Relaxed structures from a DFT study of a free-standing (011) film of 6 cation layers cut from polar orthorhombic (Pca21) HfO2; polar axis c, with 3 H2O taken up on each face and 1 × (H⁺ taken off on the positive face and H⁺ added on the negative face) per 37 Å² cell

They can include metastable forms, forms that only their symmetry keeps from distorting, and reference structures, such as a clean host or a free molecule. Many lattices were held, and may come from another functional. Learned potentials proposed many of the starting structures, and made any amorphous part.

A film (12 H, 12 Hf and 30 O atoms), relaxed in r2SCAN+rVV10:
54
Lattice="5.2247 0 0 0 7.1084 0 0 0 28.1" pbc="T T F"
H 5.068 3.35 6.978
O 5.204 3.875 7.766
H 4.752 5.418 7.766
O 4.456 6.335 8.049
H 3.458 6.349 8.16
H 2.351 0.571 8.51
O 1.969 6.796 8.64
H 2.74 4.521 9.087
O 4.02 1.594 9.485
Hf 0.249 0.102 9.745
Hf 5.157 3.347 9.724
O 1.342 1.932 9.794
O 3.227 4.326 9.896
O 0.687 5.137 10.351
Hf 2.822 1.683 11.256
O 3.951 6.883 11.254
Hf 2.398 5.374 11.547
O 1.339 0.148 11.597
O 4.531 2.796 11.682
O 1.921 3.345 12.136
O 3.854 5.139 13.079
Hf 5.018 7.01 13.159
Hf 0.196 3.562 13.308
O 3.264 1.012 13.363
O 1.246 5.446 13.367
O 0.661 1.563 13.945
O 3.985 3.337 14.84
Hf 2.797 5.218 14.934
Hf 2.434 1.733 15.047
O 1.389 3.629 15.16
O 4.552 6.381 15.169
O 1.94 6.886 15.711
O 3.855 1.591 16.652
Hf 5.056 3.41 16.659
O 3.322 4.583 16.898
Hf 0.146 7.053 16.934
O 1.21 1.824 16.979
O 0.69 5.072 17.441
Hf 2.77 1.504 18.438
O 3.894 6.841 18.354
Hf 2.47 5.326 18.551
O 4.491 2.842 18.749
O 1.413 7.099 18.761
H 0.9 3.132 19.157
O 1.867 3.302 19.182
H 4.286 3.529 19.419
H 0.408 7.029 20.168
O 3.487 4.986 20.323
O 3.12 1.282 20.643
H 3.967 0.736 20.858
H 3.086 4.333 20.906
H 4.649 6.112 20.912
O 5.184 6.936 21.04
H 2.393 0.864 21.122

A film (12 H, 12 Hf and 30 O atoms), relaxed in r2SCAN+rVV10:
54
Lattice="5.2247 0 0 0 7.1084 0 0 0 28.1" pbc="T T F"
H 0.031 3.461 7.015
O 0.065 4.022 7.793
H 4.4 5.523 7.792
H 1.33 5.818 7.854
O 4.165 6.43 8.1
H 3.148 6.568 8.145
O 1.633 6.626 8.295
H 2.729 4.397 9.06
O 4.013 1.633 9.455
Hf 0.199 0.115 9.675
O 1.343 1.884 9.709
Hf 5.177 3.332 9.723
O 3.218 4.293 9.883
O 0.651 5.137 10.361
Hf 2.804 1.683 11.196
O 3.907 6.881 11.187
O 1.314 0.15 11.528
Hf 2.372 5.368 11.518
O 4.523 2.77 11.668
O 1.893 3.335 12.084
O 3.844 5.134 13.034
Hf 4.998 7.011 13.1
O 3.241 0.993 13.319
Hf 0.181 3.561 13.277
O 1.236 5.45 13.332
O 0.644 1.551 13.909
O 3.968 3.329 14.799
Hf 2.787 5.216 14.895
Hf 2.418 1.722 15.005
O 1.376 3.623 15.118
O 4.54 6.378 15.122
O 1.93 6.878 15.68
O 3.839 1.584 16.611
Hf 5.041 3.402 16.619
O 1.194 1.817 16.938
O 3.309 4.578 16.856
Hf 0.129 7.046 16.891
O 0.675 5.066 17.398
O 3.879 6.835 18.313
Hf 2.754 1.496 18.396
Hf 2.454 5.321 18.509
O 4.476 2.835 18.708
O 1.397 7.093 18.722
H 0.885 3.126 19.115
O 1.852 3.296 19.14
H 4.27 3.524 19.376
H 0.393 7.022 20.131
O 3.475 4.977 20.278
O 3.109 1.28 20.602
H 3.953 0.731 20.818
H 3.074 4.324 20.861
H 4.631 6.104 20.871
O 5.166 6.927 21.002
H 2.381 0.868 21.085

A film (12 H, 12 Hf and 30 O atoms), relaxed in r2SCAN+rVV10:
54
Lattice="5.2247 0 0 0 7.1084 0 0 0 28" pbc="T T F"
H 0.277 3.391 7.008
H 4.448 5.609 7.622
H 1.303 5.643 7.736
O 0.246 3.995 7.753
O 1.534 6.57 7.962
H 2.553 6.611 7.974
O 4.076 6.332 8.157
H 3.432 5.039 9.096
O 4.03 1.665 9.385
Hf 0.134 0.096 9.558
O 1.363 1.794 9.56
Hf 0.05 3.332 9.685
O 3.333 4.367 9.815
O 0.708 5.199 10.205
Hf 2.802 1.661 11.081
O 3.913 6.884 11.093
O 1.313 0.149 11.447
Hf 2.383 5.366 11.411
O 4.507 2.75 11.602
O 1.831 3.338 11.853
O 3.853 5.121 12.943
Hf 5.016 7.005 13.005
O 3.252 0.982 13.233
Hf 0.182 3.548 13.188
O 1.245 5.423 13.238
O 0.664 1.545 13.816
O 3.981 3.318 14.709
Hf 2.801 5.207 14.802
Hf 2.435 1.703 14.919
O 1.395 3.606 15.021
O 4.556 6.369 15.031
O 1.943 6.864 15.592
O 3.855 1.573 16.524
Hf 5.058 3.39 16.528
O 1.208 1.804 16.85
O 3.325 4.567 16.765
Hf 0.143 7.033 16.802
O 0.69 5.052 17.308
O 3.894 6.823 18.224
Hf 2.769 1.484 18.308
Hf 2.47 5.308 18.418
O 4.491 2.824 18.619
O 1.413 7.079 18.631
H 0.9 3.115 19.024
O 1.867 3.284 19.047
H 4.285 3.512 19.288
H 0.407 7.012 20.033
O 3.486 4.968 20.191
O 3.118 1.266 20.513
H 3.966 0.72 20.727
H 3.085 4.316 20.775
H 4.647 6.096 20.778
O 5.182 6.92 20.905
H 2.392 0.847 20.992
